Relaxed crystal structures

ScCoIr2B2 (Cmmm), relaxed in r2SCAN:
{"group": "Cmmm", "cell": {"a": 5.405, "b": 8.847, "c": 2.973}, "sites": [["Sc", "2a", 0, 0, 0], ["Co", "2c", 0.5, 0, 0.5], ["Ir", "4f", 0.25, 0.25, 0.5], ["B", "4i", 0, 0.3491, 0]]}

ScWCo2B2 (Pmn21), relaxed in r2SCAN:
{"group": "Pmn2_1", "cell": {"a": 3.288, "b": 5.82, "c": 6.728}, "sites": [["Sc", "2a", 0, 0.7743, 0.68], ["W", "2a", 0, 0.2741, 0.8146], ["Co", "2a", 0, 0.901, 0.0553], ["Co", "2a", 0, 0.3994, 0.4384], ["B", "2a", 0, 0.5443, 0.1138], ["B", "2a", 0, 0.002, 0.3746]]}

ScWBe2B2 (P-3m1), relaxed in r2SCAN:
{"group": "P-3m1", "cell": {"a": 3.249, "c": 6.725}, "sites": [["Sc", "1a", 0, 0, 0], ["W", "1b", 0, 0, 0.5], ["Be", "2d", "1/3", "2/3", 0.2691], ["B", "2d", "1/3", "2/3", 0.7249]]}

ScTaBe2B2 (P-3m1), relaxed in r2SCAN:
{"group": "P-3m1", "cell": {"a": 3.313, "c": 6.792}, "sites": [["Sc", "1a", 0, 0, 0], ["Ta", "1b", 0, 0, 0.5], ["Be", "2d", "1/3", "2/3", 0.264], ["B", "2d", "1/3", "2/3", 0.7278]]}

ScTaBe2B2 (P-6m2), relaxed in r2SCAN:
{"group": "P-6m2", "cell": {"a": 3.314, "c": 6.794}, "sites": [["Sc", "1a", 0, 0, 0], ["Ta", "1b", 0, 0, 0.5], ["Be", "2h", "1/3", "2/3", 0.2647], ["B", "2i", "2/3", "1/3", 0.2717]]}

ScOsBe2B2 (Cmmm), relaxed in r2SCAN:
{"group": "Cmmm", "cell": {"a": 8.066, "b": 9.621, "c": 3.211}, "sites": [["Sc", "4i", 0, 0.3049, 0], ["Os", "4g", 0.1766, 0, 0], ["Be", "4j", 0, 0.1031, 0.5], ["Be", "4h", 0.3747, 0, 0.5], ["B", "8q", 0.2259, 0.1658, 0.5]]}

ScOsBe2B2 (Cmmm), no spin, relaxed in r2SCAN:
{"group": "Cmmm", "cell": {"a": 7.542, "b": 10.161, "c": 3.324}, "sites": [["Sc", "4i", 0, 0.3027, 0], ["Os", "4g", 0.1721, 0, 0], ["B", "4j", 0, 0.0888, 0.5], ["B", "4h", 0.3872, 0, 0.5], ["Be", "8q", 0.2321, 0.1532, 0.5]]}

ScReOs2B2 (P-62m), relaxed in r2SCAN:
{"group": "P-62m", "cell": {"a": 8.973, "c": 3.089}, "sites": [["Sc", "3g", 0.5723, 0, 0.5], ["Re", "3g", 0.1777, 0, 0.5], ["Os", "6j", 0.4634, 0.1906, 0], ["B", "1a", 0, 0, 0], ["B", "3f", 0.7904, 0, 0], ["B", "2d", "1/3", "2/3", 0.5]]}

ScWOs2B2 (P-62m), relaxed in r2SCAN:
{"group": "P-62m", "cell": {"a": 9.027, "c": 3.091}, "sites": [["Sc", "3g", 0.5739, 0, 0.5], ["W", "3g", 0.1848, 0, 0.5], ["Os", "6j", 0.464, 0.1911, 0], ["B", "1a", 0, 0, 0], ["B", "3f", 0.7915, 0, 0], ["B", "2d", "1/3", "2/3", 0.5]]}

TiWOs2B2 (P-62m), no spin, relaxed in r2SCAN:
{"group": "P-62m", "cell": {"a": 8.898, "c": 3.069}, "sites": [["Ti", "3g", 0.5824, 0, 0.5], ["W", "3g", 0.181, 0, 0.5], ["Os", "6j", 0.466, 0.1894, 0], ["B", "1a", 0, 0, 0], ["B", "3f", 0.7878, 0, 0], ["B", "2d", "1/3", "2/3", 0.5]]}

ScVOs2B2 (P-62m), relaxed in r2SCAN:
{"group": "P-62m", "cell": {"a": 8.919, "c": 3.039}, "sites": [["Sc", "3g", 0.5718, 0, 0.5], ["V", "3g", 0.1862, 0, 0.5], ["Os", "6j", 0.4587, 0.1892, 0], ["B", "1a", 0, 0, 0], ["B", "3f", 0.7998, 0, 0], ["B", "2d", "1/3", "2/3", 0.5]]}

ScWIr2B2 (P-62m), relaxed in r2SCAN:
{"group": "P-62m", "cell": {"a": 8.764, "c": 3.326}, "sites": [["Sc", "3g", 0.5739, 0, 0.5], ["W", "3g", 0.1787, 0, 0.5], ["Ir", "6j", 0.4667, 0.1923, 0], ["B", "1a", 0, 0, 0], ["B", "3f", 0.7939, 0, 0], ["B", "2d", "1/3", "2/3", 0.5]]}

ScWRe2B2 (P-62m), no spin, relaxed in r2SCAN:
{"group": "P-62m", "cell": {"a": 9.1, "c": 3.121}, "sites": [["Sc", "3g", 0.5644, 0, 0.5], ["W", "3g", 0.1883, 0, 0.5], ["Re", "6j", 0.4608, 0.1922, 0], ["B", "1a", 0, 0, 0], ["B", "3f", 0.7919, 0, 0], ["B", "2d", "1/3", "2/3", 0.5]]}

ScMoOs2B2 (P-62m), relaxed in r2SCAN:
{"group": "P-62m", "cell": {"a": 9.018, "c": 3.091}, "sites": [["Sc", "3g", 0.5741, 0, 0.5], ["Mo", "3g", 0.1842, 0, 0.5], ["Os", "6j", 0.4642, 0.1909, 0], ["B", "1a", 0, 0, 0], ["B", "3f", 0.7916, 0, 0], ["B", "2d", "1/3", "2/3", 0.5]]}
